Relaxed surfaces of Te3Cs6Rb8Si4F24 (R-3m)

Miller indices refer to the conventional cell with roughly a = 6.1 Å, c = 106.7 Å. A slab's termination, or an adsorbate's site, needn't be the most stable one. Unless it was free, the lattice is the bulk crystal's, which may come from another functional.

A (0001) slab (6 Cs, 24 F, 8 Rb, 4 Si and 3 Te atoms), relaxed in r2SCAN with the first 33 atoms held:
45
Lattice="6.0713 0 0 -3.0357 5.2579 0 0 0 49.3194" pbc="T T F"
Rb 0 3.505 13.04
F 1.833 1.058 13.228
F 4.238 1.058 13.228
F 3.036 3.142 13.228
Si 3.036 1.753 14.205
F 3.036 0.36 15.182
F 1.83 2.449 15.182
F 4.241 2.449 15.182
Rb 0 0 15.436
Cs 3.036 1.753 18.01
Te 0 0 19.324
Cs 0 3.505 20.643
Rb 0 0 23.202
F -1.206 2.809 23.472
F 1.206 2.809 23.472
F 0 4.898 23.472
Si 0 3.505 24.447
F 0 2.112 25.421
F -1.206 4.202 25.421
F 1.206 4.202 25.421
Rb 3.036 1.753 25.692
Cs 0 3.505 28.251
Te 3.036 1.753 29.57
Cs 0 0 30.888
Rb 3.036 1.753 33.447
F 0 1.393 33.718
F -1.829 4.561 33.718
F 1.829 4.561 33.718
Si 0 0 34.692
F 1.206 0.696 35.667
F 4.865 0.696 35.667
F 3.036 3.865 35.667
Rb 0 3.505 35.937
Rb 0 0 8.4
F -1.212 2.806 8.461
F 1.212 2.806 8.461
F 0 4.904 8.461
Si 0 3.505 9.41
F 0 2.118 10.41
F -1.202 4.199 10.41
F 1.202 4.199 10.41
Rb 3.036 1.753 10.596
Cs 0 0 38.495
Te 0 3.505 39.846
Cs 3.036 1.753 41.266

A (10-17) slab (18 Cs, 72 F, 24 Rb, 12 Si and 9 Te atoms), relaxed in r2SCAN:
135
Lattice="6.0713 0 0 -3.0357 37.5722 0 0 0 28.923" pbc="T T F"
Cs 0 3.74 7.987
Cs 3.036 19.681 8.013
Cs 3.036 30.504 8.001
Rb 3.036 9.325 8.531
Rb 0 25.26 8.537
Rb 0 36.065 8.537
F 1.217 0.916 8.595
F 4.854 0.916 8.595
F 0 9.679 8.618
Rb 0 14.488 8.607
F 1.819 16.848 8.628
F 4.252 16.848 8.628
F 3.036 25.601 8.625
F -1.819 27.681 8.604
F 1.819 27.681 8.604
F 3.036 36.408 8.621
F 1.212 11.768 8.679
F 4.86 11.768 8.679
F 3.036 14.765 8.714
Te 3.036 5.586 9.274
Te 0 21.537 9.284
Te 0 32.342 9.292
Si 0 0.245 9.562
Si 0 11.046 9.613
Si 3.036 16.199 9.612
Si 3.036 27.008 9.569
F 0 1.642 10.534
F 3.036 17.62 10.549
F 3.036 28.403 10.545
F 1.205 10.33 10.593
F 4.866 10.33 10.593
F 0 12.405 10.647
F 1.834 15.542 10.636
F 4.238 15.542 10.636
F -1.831 26.325 10.575
F 1.831 26.325 10.575
F -1.831 37.136 10.569
F 1.831 37.136 10.569
Cs 0 7.358 10.686
Cs 3.036 23.323 10.687
Cs 3.036 34.132 10.692
Rb 3.036 2.013 10.755
Rb 0 17.969 10.773
Rb 0 28.773 10.767
Rb 3.036 12.757 10.854
Cs 3.036 5.553 13.135
Cs 0 21.526 13.135
Cs 0 32.316 13.149
Rb 0 0.222 13.228
Rb 3.036 26.986 13.236
Rb 0 11.008 13.271
Rb 3.036 16.224 13.263
F 3.036 0.585 13.475
F 1.83 2.657 13.47
F 4.241 2.657 13.47
F 3.036 11.38 13.501
F 1.833 13.456 13.495
F 4.238 13.456 13.495
F 0 16.547 13.47
F -1.205 18.623 13.46
F 1.205 18.623 13.46
F 0 27.347 13.488
F -1.206 29.418 13.484
F 1.206 29.418 13.484
Si 0 17.934 14.444
Si 3.036 1.972 14.455
Te 0 7.364 14.464
Si 3.036 12.77 14.479
Te 3.036 23.341 14.46
Si 0 28.733 14.468
Te 3.036 34.138 14.462
F 1.83 1.286 15.439
F 4.242 1.286 15.439
F 3.036 3.358 15.435
F -1.203 17.248 15.428
F 1.203 17.248 15.428
F 0 19.325 15.422
F 0 30.12 15.448
F 1.83 12.082 15.463
F 4.241 12.082 15.463
F 3.036 14.157 15.453
F -1.206 28.048 15.453
F 1.206 28.048 15.453
Rb 0 3.718 15.687
Rb 0 14.48 15.66
Rb 3.036 19.696 15.652
Rb 3.036 30.482 15.695
Cs 3.036 9.178 15.788
Cs 0 25.152 15.788
Cs 0 35.961 15.774
Rb 0 17.948 18.069
Rb 3.036 1.931 18.156
Cs 0 7.381 18.236
Rb 3.036 12.736 18.15
Cs 3.036 23.346 18.237
Rb 0 28.692 18.168
Cs 3.036 34.144 18.231
F 1.205 4.379 18.348
F 4.867 4.379 18.348
F -1.202 15.163 18.287
F 1.202 15.163 18.287
F 3.036 18.3 18.276
F 1.831 20.375 18.33
F 4.241 20.375 18.33
F 0 2.302 18.378
F 0 13.084 18.374
F 3.036 29.063 18.389
F -1.831 31.14 18.354
F 1.831 31.14 18.354
Si 0 14.505 19.311
Si 3.036 19.659 19.31
Si 0 3.697 19.354
Si 3.036 30.46 19.361
Te 3.036 9.168 19.639
Te 0 25.119 19.649
Te 0 35.934 19.631
F 0 15.939 20.209
F 1.824 18.937 20.244
F 4.247 18.937 20.244
F 1.217 3.023 20.319
F 4.854 3.023 20.319
F 0 5.103 20.298
F 1.216 13.856 20.295
F 4.855 13.856 20.295
Rb 3.036 16.217 20.316
F 3.036 21.026 20.305
F -1.819 29.789 20.328
F 1.819 29.789 20.328
F 3.036 31.869 20.302
Rb 3.036 5.445 20.386
Rb 0 21.38 20.392
Rb 0 32.212 20.386
Cs 0 0.201 20.922
Cs 0 11.023 20.91
Cs 3.036 26.964 20.936

A (1 0 -1 10) slab (18 Cs, 72 F, 24 Rb, 12 Si and 9 Te atoms), relaxed in r2SCAN with the first 65 atoms held:
135
Lattice="6.0713 0 0 0 39.6021 0 0 0 31.8758" pbc="T T F"
F 3.036 0.651 12.383
Si 0 7.208 12.654
Cs 0 14.532 12.948
Cs 3.036 34.421 12.905
Si 3.036 2.143 13.199
F 0 8.7 13.47
F 1.829 31.575 13.533
F 4.242 31.575 13.533
Rb 0 29.118 13.568
F 1.203 6.64 13.709
F 4.869 6.64 13.709
Rb 3.036 9.088 13.681
F 3.036 29.519 13.771
Te 0 36.38 13.893
F 3.036 3.634 14.012
F 1.83 1.575 14.256
F 4.241 1.575 14.256
Rb 0 3.963 14.255
Cs 3.036 23.682 14.296
Si 3.036 31.01 14.589
F 1.829 20.836 14.924
F 4.242 20.836 14.924
Cs 3.036 38.333 14.883
Rb 0 18.379 14.959
F 3.036 18.781 15.162
Te 0 25.64 15.284
F 3.036 32.5 15.406
F 1.829 30.444 15.644
F 4.242 30.444 15.644
Rb 0 32.902 15.609
Cs 3.036 12.947 15.685
Si 3.036 20.271 15.98
Rb 0 7.715 16.313
F 1.83 10.103 16.312
F 4.241 10.103 16.312
Cs 3.036 27.598 16.272
F 3.036 8.045 16.556
Te 0 14.901 16.675
F 3.036 21.761 16.797
Rb 3.036 2.59 16.888
F 1.203 5.039 16.859
F 4.869 5.039 16.859
F 1.829 19.705 17.035
F 4.242 19.705 17.035
Rb 0 22.163 17
F 0 2.978 17.098
Si 3.036 9.535 17.369
Cs 0 36.748 17.62
Cs 3.036 16.859 17.663
Si 0 4.47 17.914
F 3.036 11.027 18.185
F 1.206 33.902 18.248
F 4.865 33.902 18.248
Rb 3.036 31.445 18.283
F 1.833 8.967 18.424
F 4.238 8.967 18.424
Rb 0 11.415 18.396
F 0 31.846 18.486
Te 3.036 38.706 18.608
F 0 5.961 18.727
F 1.206 3.902 18.971
F 4.866 3.902 18.971
Rb 3.036 6.29 18.97
Cs 0 26.009 19.011
Si 0 33.337 19.304
Cs 0 31.707 7.956
F 1.217 29.027 8.922
F 4.855 29.027 8.922
Rb 3.036 26.661 9.174
F 0 26.973 9.235
Te 3.036 33.607 9.184
Cs 0 21.197 9.297
Si 0 28.497 9.973
Cs 0 35.595 9.97
F 1.218 18.5 10.274
F 4.853 18.5 10.274
Te 3.036 23.124 10.426
Rb 3.036 16.085 10.536
F 0 16.443 10.565
F 0 30.016 10.741
Cs 0 10.553 10.759
Rb 3.036 30.413 10.94
F 1.204 27.965 11.067
F 4.868 27.965 11.067
Si 0 17.962 11.317
F 1.214 7.778 11.616
F 4.857 7.778 11.616
Cs 0 25.038 11.588
Rb 3.036 5.443 11.748
Te 3.036 12.512 11.837
F 0 5.705 11.87
F 0 19.467 12.105
F 1.822 2.723 12.17
F 4.25 2.723 12.17
Rb 3.036 19.862 12.298
Rb 0 0.343 12.4
F 1.205 17.413 12.406
F 4.867 17.413 12.406
F 1.205 23.116 19.552
F 4.867 23.116 19.552
Cs 0 1.021 19.693
Rb 3.036 20.657 19.664
F 0 21.06 19.846
Te 3.036 28.032 20.124
F 0 34.843 20.088
Rb 3.036 35.165 20.122
F 1.215 32.773 20.34
F 4.856 32.773 20.34
Cs 0 15.433 20.398
Si 0 22.564 20.639
F 1.204 12.523 20.917
F 4.867 12.523 20.917
Rb 3.036 10.112 20.964
F 0 10.461 21.158
Cs 0 29.992 21.205
F 1.836 7.457 21.435
F 4.235 7.457 21.435
F 0 24.081 21.394
Rb 3.036 24.442 21.421
Rb 0 5.264 21.549
Te 3.036 17.359 21.544
F 3.036 5.395 21.692
F 1.218 22.022 21.68
F 4.853 22.022 21.68
Si 0 11.953 21.992
Si 3.036 6.88 22.535
Cs 0 19.311 22.648
F 0 13.447 22.781
Rb 3.036 13.795 22.834
F 1.212 11.37 23.016
F 4.86 11.37 23.016
F 3.036 8.398 23.288
F 1.807 6.338 23.539
F 4.265 6.338 23.539
Rb 0 8.684 23.469

A (11-20) slab (24 Cs, 96 F, 32 Rb, 16 Si and 12 Te atoms), relaxed in r2SCAN:
180
Lattice="10.5159 0 0 3.5053 35.5127 0 0 0 27.8996" pbc="T T F"
F 2.789 4.124 8.409
F 4.222 6.094 8.409
F 9.793 14.382 8.409
F 4.228 21.131 8.409
F 9.799 29.418 8.409
F 11.232 31.389 8.409
F 11.219 16.362 8.475
F 2.802 19.151 8.475
Cs 3.486 1.328 9.123
Cs 3.521 8.889 9.114
Cs 10.493 11.562 9.116
Cs 3.528 23.95 9.116
Cs 10.5 26.623 9.114
Cs 10.535 34.185 9.123
Te 0 0 9.419
Te 7.011 10.218 9.41
Te 7.01 25.294 9.41
Rb 10.707 3.714 9.625
F 4.893 4.128 9.609
Si 3.507 5.108 9.568
F 2.12 6.089 9.612
Rb 6.823 6.498 9.618
Rb 7.199 13.945 9.615
F 11.902 14.349 9.599
Si 10.512 15.33 9.594
Rb 3.352 16.612 9.618
Rb 10.669 18.901 9.618
Si 3.509 20.183 9.594
F 2.12 21.163 9.599
Rb 6.822 21.568 9.615
Rb 7.198 29.015 9.618
F 11.902 29.424 9.612
Si 10.515 30.404 9.568
F 9.128 31.385 9.609
Rb 3.314 31.799 9.625
F 9.13 16.313 9.68
F 4.891 19.199 9.68
F 2.812 4.126 10.801
F 4.202 6.088 10.802
F 9.824 14.308 10.798
F 4.198 21.204 10.798
F 9.819 29.424 10.802
F 11.209 31.387 10.801
F 11.214 16.267 10.86
F 2.807 19.246 10.86
F 8.08 4.132 11.204
F 9.455 6.082 11.204
F 4.587 14.334 11.202
F 5.965 16.286 11.217
F 8.056 19.227 11.217
F 9.435 21.178 11.202
F 4.566 29.43 11.204
F 5.941 31.381 11.204
Te 5.258 0 12.206
Te 1.753 10.212 12.203
Te 12.268 25.3 12.203
F 10.162 4.134 12.424
Si 8.765 5.109 12.414
F 7.368 6.084 12.416
F 6.664 14.33 12.43
Si 5.269 15.309 12.417
F 3.877 16.286 12.418
F 10.144 19.227 12.418
Si 8.752 20.204 12.417
F 7.358 21.183 12.43
F 6.653 29.429 12.416
Si 5.256 30.404 12.414
F 3.859 31.379 12.424
Cs 8.775 1.274 12.499
Rb 5.252 3.835 12.466
Rb 1.762 6.382 12.468
Cs 8.753 8.941 12.491
Cs 5.275 11.476 12.495
Rb 1.748 14.03 12.468
Rb 8.749 16.534 12.518
Rb 5.273 18.979 12.518
Rb 12.273 21.483 12.468
Cs 8.747 24.037 12.495
Cs 5.269 26.572 12.491
Rb 12.259 29.13 12.468
Rb 8.769 31.678 12.466
Cs 5.247 34.239 12.499
F 8.069 4.132 13.614
F 9.458 6.088 13.613
F 4.567 14.327 13.611
F 5.956 16.286 13.62
F 8.065 19.227 13.62
F 9.454 21.186 13.611
F 4.563 29.424 13.613
F 5.952 31.381 13.614
F 2.811 4.132 14.286
F 4.2 6.088 14.286
F 9.825 14.327 14.289
F 11.214 16.286 14.279
F 2.807 19.227 14.279
F 4.196 21.186 14.289
F 9.821 29.424 14.286
F 11.21 31.381 14.286
Cs 3.517 1.274 15.401
Rb 10.51 3.835 15.434
Rb 7.02 6.382 15.432
Cs 3.495 8.941 15.409
Cs 10.533 11.476 15.405
Rb 7.006 14.03 15.432
Rb 3.491 16.534 15.381
Rb 10.531 18.979 15.381
Rb 7.015 21.483 15.432
Cs 3.489 24.037 15.405
Cs 10.526 26.572 15.409
Rb 7.001 29.13 15.432
Rb 3.511 31.678 15.434
Cs 10.505 34.239 15.401
F 4.904 4.134 15.476
Si 3.508 5.109 15.485
F 2.11 6.084 15.484
F 11.922 14.33 15.47
Si 10.527 15.309 15.483
F 9.135 16.286 15.482
F 4.886 19.227 15.482
Si 3.494 20.204 15.483
F 2.1 21.183 15.47
F 11.911 29.429 15.484
Si 10.514 30.404 15.485
F 9.117 31.379 15.476
Te 0 0 15.693
Te 7.011 10.212 15.697
Te 7.01 25.3 15.697
F 2.822 4.132 16.696
F 4.197 6.082 16.695
F 9.845 14.334 16.698
F 11.223 16.286 16.683
F 2.798 19.227 16.683
F 4.177 21.178 16.698
F 9.824 29.43 16.695
F 11.199 31.381 16.696
F 5.956 16.267 17.04
F 8.065 19.246 17.04
F 8.07 4.126 17.098
F 9.46 6.088 17.098
F 4.566 14.308 17.101
F 9.455 21.204 17.101
F 4.561 29.424 17.098
F 5.951 31.387 17.098
F 3.872 16.313 18.22
F 10.149 19.199 18.22
Rb 5.449 3.714 18.274
F 10.151 4.128 18.291
Si 8.765 5.108 18.332
F 7.378 6.089 18.288
Rb 1.566 6.498 18.282
Rb 1.941 13.945 18.285
F 6.644 14.349 18.301
Si 5.254 15.33 18.305
Rb 8.61 16.612 18.282
Rb 5.411 18.901 18.282
Si 8.767 20.183 18.305
F 7.378 21.163 18.301
Rb 12.08 21.568 18.285
Rb 12.456 29.015 18.282
F 6.644 29.424 18.288
Si 5.257 30.404 18.332
F 3.87 31.385 18.291
Rb 8.572 31.799 18.274
Te 5.258 0 18.481
Te 1.753 10.218 18.49
Te 12.268 25.294 18.49
Cs 8.744 1.328 18.777
Cs 8.779 8.889 18.785
Cs 5.235 11.562 18.784
Cs 8.786 23.95 18.784
Cs 5.242 26.623 18.785
Cs 5.277 34.185 18.777
F 5.961 16.362 19.425
F 8.06 19.151 19.425
F 8.047 4.124 19.491
F 9.48 6.094 19.491
F 4.535 14.382 19.491
F 9.486 21.131 19.491
F 4.541 29.418 19.491
F 5.974 31.389 19.491

A (0001) slab (6 Cs, 24 F, 8 Rb, 4 Si and 3 Te atoms), relaxed in r2SCAN:
45
Lattice="6.0713 0 0 -3.0357 5.2579 0 0 0 49.4391" pbc="T T F"
Rb 0 0 8.314
F -1.212 2.805 8.396
F 1.212 2.805 8.396
F 0 4.905 8.396
Si 0 3.505 9.343
F 0 2.114 10.34
F -1.205 4.201 10.34
F 1.205 4.201 10.34
Rb 3.036 1.753 10.613
Cs 0 3.505 13.162
Te 3.036 1.753 14.48
Cs 0 0 15.796
Rb 3.036 1.753 18.359
F 0 1.393 18.626
F -1.829 4.561 18.626
F 1.829 4.561 18.626
Si 0 0 19.6
F 1.206 0.697 20.575
F 4.865 0.697 20.575
F 3.036 3.865 20.575
Rb 0 3.505 20.841
Cs 0 0 23.404
Te 0 3.505 24.72
Cs 3.036 1.753 26.035
Rb 0 3.505 28.598
F 1.829 1.056 28.865
F 4.242 1.056 28.865
F 3.036 3.146 28.865
Si 3.036 1.753 29.839
F 3.036 0.36 30.813
F 1.829 2.449 30.813
F 4.242 2.449 30.813
Rb 0 0 31.08
Cs 3.036 1.753 33.643
Te 0 0 34.959
Cs 0 3.505 36.277
Rb 0 0 38.826
F -1.205 2.809 39.099
F 1.205 2.809 39.099
F 0 4.897 39.099
Si 0 3.505 40.096
F 0 2.105 41.043
F -1.212 4.205 41.043
F 1.212 4.205 41.043
Rb 3.036 1.753 41.125

A (0001) slab (12 Cs, 48 F, 16 Rb, 8 Si and 6 Te atoms), relaxed in r2SCAN with the first 49 atoms held:
90
Lattice="6.0713 0 0 -3.0357 5.2579 0 0 0 84.8321" pbc="T T F"
Si 0 3.505 24.447
F 0 2.112 25.421
F -1.206 4.202 25.421
F 1.206 4.202 25.421
Rb 3.036 1.753 25.692
Cs 0 3.505 28.251
Te 3.036 1.753 29.57
Cs 0 0 30.888
Rb 3.036 1.753 33.447
F 0 1.393 33.718
F -1.829 4.561 33.718
F 1.829 4.561 33.718
Si 0 0 34.692
F 1.206 0.696 35.667
F 4.865 0.696 35.667
F 3.036 3.865 35.667
Rb 0 3.505 35.937
Cs 0 0 38.497
Te 0 3.505 39.816
Cs 3.036 1.753 41.129
Rb 0 3.505 43.703
F 1.83 1.057 43.957
F 4.241 1.057 43.957
F 3.036 3.145 43.957
Si 3.036 1.753 44.934
F 3.036 0.364 45.911
F 1.833 2.447 45.911
F 4.238 2.447 45.911
Rb 0 0 46.099
Rb 3.036 1.753 48.553
F 0 1.389 48.741
F -1.833 4.563 48.741
F 1.833 4.563 48.741
Si 0 0 49.717
F 1.206 0.696 50.694
F 4.866 0.696 50.694
F 3.036 3.866 50.694
Rb 0 3.505 50.949
Cs 0 0 53.522
Te 0 3.505 54.836
Cs 3.036 1.753 56.155
Rb 0 3.505 58.714
F 1.829 1.056 58.985
F 4.242 1.056 58.985
F 3.036 3.146 58.985
Si 3.036 1.753 59.959
F 3.036 0.36 60.934
F 1.829 2.449 60.934
F 4.242 2.449 60.934
Rb 0 0 8.4
F -1.212 2.806 8.461
F 1.212 2.806 8.461
F 0 4.904 8.461
Si 0 3.505 9.41
F 0 2.118 10.41
F -1.202 4.199 10.41
F 1.202 4.199 10.41
Rb 3.036 1.753 10.596
Rb 0 3.505 13.04
F 1.833 1.058 13.228
F 4.238 1.058 13.228
F 3.036 3.142 13.228
Si 3.036 1.753 14.205
F 3.036 0.36 15.182
F 1.83 2.449 15.182
F 4.241 2.449 15.182
Rb 0 0 15.436
Cs 3.036 1.753 18.01
Te 0 0 19.324
Cs 0 3.505 20.643
Rb 0 0 23.202
F -1.206 2.809 23.472
F 1.206 2.809 23.472
F 0 4.898 23.472
Rb 0 0 61.204
Cs 3.036 1.753 63.764
Te 0 0 65.082
Cs 0 3.505 66.401
Rb 0 0 68.96
F -1.206 2.809 69.231
F 1.206 2.809 69.231
F 0 4.898 69.231
Si 0 3.505 70.205
F 0 2.112 71.179
F -1.206 4.202 71.179
F 1.206 4.202 71.179
Rb 3.036 1.753 71.45
Cs 0 3.505 74.008
Te 3.036 1.753 75.359
Cs 0 0 76.778

A (10-17) slab (30 Cs, 120 F, 40 Rb, 20 Si and 15 Te atoms), relaxed in r2SCAN with the first 87 atoms held:
225
Lattice="6.0713 0 0 -3.0357 37.5722 0 0 0 38.8625" pbc="T T F"
Si 0 17.899 14.509
Te 3.036 23.309 14.494
F 1.829 1.287 15.422
F 4.242 1.287 15.422
F 3.036 3.356 15.444
F 1.83 12.11 15.391
F 4.241 12.11 15.391
F 3.036 14.182 15.408
F -1.203 17.202 15.484
F 1.203 17.202 15.484
F 0 19.277 15.506
F -1.206 28.03 15.454
F 1.206 28.03 15.454
F 0 30.1 15.476
Rb 0 3.73 15.695
Cs 3.036 9.209 15.657
Rb 0 14.479 15.69
Cs 0 25.128 15.72
Rb 3.036 30.473 15.728
Cs 0 35.957 15.688
Rb 3.036 19.635 15.763
Rb 3.036 12.786 18.129
Rb 3.036 1.948 18.165
Cs 0 7.293 18.173
Rb 0 17.943 18.202
Cs 3.036 23.212 18.236
Rb 0 28.692 18.197
Cs 3.036 34.037 18.205
F 0 2.322 18.417
F 1.206 4.391 18.439
F 4.865 4.391 18.439
F 0 13.145 18.387
F -1.203 15.219 18.409
F 1.203 15.219 18.409
F 3.036 29.065 18.449
F 3.036 18.239 18.485
F 1.83 20.312 18.502
F 4.241 20.312 18.502
F -1.829 31.135 18.471
F 1.829 31.135 18.471
Si 0 3.697 19.415
Te 3.036 9.112 19.399
Si 0 14.523 19.384
Si 3.036 30.441 19.447
Te 0 35.855 19.431
Si 3.036 19.616 19.479
Te 0 25.026 19.464
F 1.206 3.004 20.392
F 4.865 3.004 20.392
F 0 5.073 20.413
F 1.206 13.827 20.361
F 4.866 13.827 20.361
F 0 15.899 20.378
F -1.829 29.747 20.424
F 1.829 29.747 20.424
F 3.036 31.817 20.446
F 1.833 18.919 20.454
F 4.238 18.919 20.454
F 3.036 20.994 20.476
Cs 0 10.926 20.626
Cs 0 0.102 20.657
Rb 3.036 5.446 20.665
Rb 3.036 16.196 20.66
Rb 0 21.352 20.733
Cs 3.036 26.845 20.69
Rb 0 32.19 20.698
Rb 0 3.665 23.135
Cs 3.036 9.01 23.143
Rb 0 14.503 23.099
Rb 3.036 19.659 23.172
Cs 0 24.929 23.206
Rb 3.036 30.409 23.167
Cs 0 35.754 23.175
F 3.036 4.038 23.386
F 1.829 6.108 23.408
F 4.242 6.108 23.408
F 3.036 14.862 23.357
F 1.833 16.936 23.378
F 4.238 16.936 23.378
F 0 30.782 23.419
F -1.206 32.851 23.441
F 1.206 32.851 23.441
F 0 19.956 23.455
F -1.206 22.029 23.471
F 1.206 22.029 23.471
Te 0 10.829 24.368
Si 3.036 16.239 24.354
Cs 0 3.731 7.954
Cs 3.036 19.706 8.023
Cs 3.036 30.484 7.992
Rb 3.036 9.334 8.486
Rb 0 36.057 8.529
F 1.217 0.911 8.584
F 4.854 0.911 8.584
F 0 9.697 8.566
F 1.211 11.787 8.632
F 4.86 11.787 8.632
Rb 0 14.517 8.584
F 1.819 16.881 8.628
F 4.252 16.881 8.628
Rb 0 25.243 8.566
F 3.036 25.586 8.65
F -1.818 27.665 8.619
F 1.818 27.665 8.619
F 3.036 36.403 8.613
F 3.036 14.797 8.694
Te 3.036 5.586 9.227
Te 0 21.532 9.326
Te 0 32.33 9.272
Si 0 0.241 9.552
Si 0 11.062 9.563
Si 3.036 16.224 9.605
Si 3.036 26.996 9.587
F 0 1.641 10.522
F 1.205 10.345 10.543
F 4.867 10.345 10.543
Cs 0 7.365 10.628
F 0 12.419 10.601
F 1.834 15.559 10.623
F 4.238 15.559 10.623
F 3.036 17.637 10.555
F -1.831 26.318 10.596
F 1.831 26.318 10.596
F 3.036 28.395 10.556
F -1.831 37.135 10.561
F 1.831 37.135 10.561
Rb 3.036 2.017 10.737
Cs 3.036 23.315 10.727
Cs 3.036 34.119 10.671
Rb 3.036 12.776 10.803
Rb 0 17.972 10.805
Rb 0 28.768 10.773
Cs 3.036 5.55 13.087
Cs 0 32.297 13.128
Rb 0 0.224 13.215
Rb 0 11.032 13.214
Cs 0 21.488 13.183
Rb 3.036 16.243 13.256
Rb 3.036 26.98 13.252
F 3.036 0.607 13.449
F 3.036 11.425 13.424
F 1.833 13.502 13.442
F 4.239 13.502 13.442
F 1.83 2.678 13.469
F 4.242 2.678 13.469
F 0 16.527 13.515
F -1.205 18.602 13.534
F 1.205 18.602 13.534
F 0 27.352 13.481
F -1.206 29.423 13.503
F 1.206 29.423 13.503
Si 3.036 1.982 14.446
Te 0 7.353 14.396
Si 3.036 12.807 14.415
Te 3.036 34.102 14.431
Si 0 28.726 14.478
Te 0 0.036 24.431
Si 3.036 5.412 24.384
Si 0 21.331 24.447
Si 0 32.156 24.417
Te 3.036 26.785 24.466
F 1.83 15.537 25.329
F 4.241 15.537 25.329
F 3.036 17.612 25.347
F 1.829 4.716 25.36
F 4.242 4.716 25.36
F 3.036 6.786 25.382
F -1.203 20.636 25.421
F 1.203 20.636 25.421
F 0 22.713 25.438
F -1.206 31.461 25.393
F 1.206 31.461 25.393
F 0 33.531 25.414
Rb 0 7.159 25.611
Rb 0 17.896 25.606
Rb 3.036 23.106 25.648
Rb 3.036 33.914 25.647
Cs 3.036 1.842 25.734
Cs 3.036 12.65 25.679
Cs 0 28.588 25.775
Rb 3.036 5.37 28.09
Cs 0 10.823 28.135
Rb 3.036 16.167 28.057
Rb 0 21.363 28.06
Rb 0 32.122 28.126
Cs 0 0.02 28.192
F -1.202 18.58 28.239
F 1.202 18.58 28.239
Cs 3.036 26.773 28.234
F 0 5.743 28.306
F 1.205 7.82 28.266
F 4.867 7.82 28.266
F 0 16.501 28.308
F 3.036 21.719 28.261
F -1.831 23.794 28.32
F 1.831 23.794 28.32
F 3.036 32.498 28.34
F -1.831 34.576 28.302
F 1.831 34.576 28.302
Si 0 7.142 29.276
Si 0 17.914 29.258
Si 3.036 23.076 29.299
Si 3.036 33.897 29.311
Te 3.036 12.607 29.537
Te 3.036 1.808 29.591
Te 0 28.553 29.636
F 1.217 6.473 30.244
F 4.854 6.473 30.244
F 0 8.553 30.213
F -1.216 17.257 30.235
F 1.216 17.257 30.235
F 0 19.341 30.168
F 1.824 22.352 30.23
F 4.247 22.352 30.23
F 3.036 35.307 30.249
Rb 3.036 8.896 30.297
Rb 3.036 19.621 30.278
F 3.036 24.441 30.296
F -1.818 33.227 30.278
F 1.818 33.227 30.278
Rb 0 35.653 30.333
Rb 0 24.804 30.377
Cs 0 14.433 30.84
Cs 0 3.655 30.87
Cs 3.036 30.408 30.908
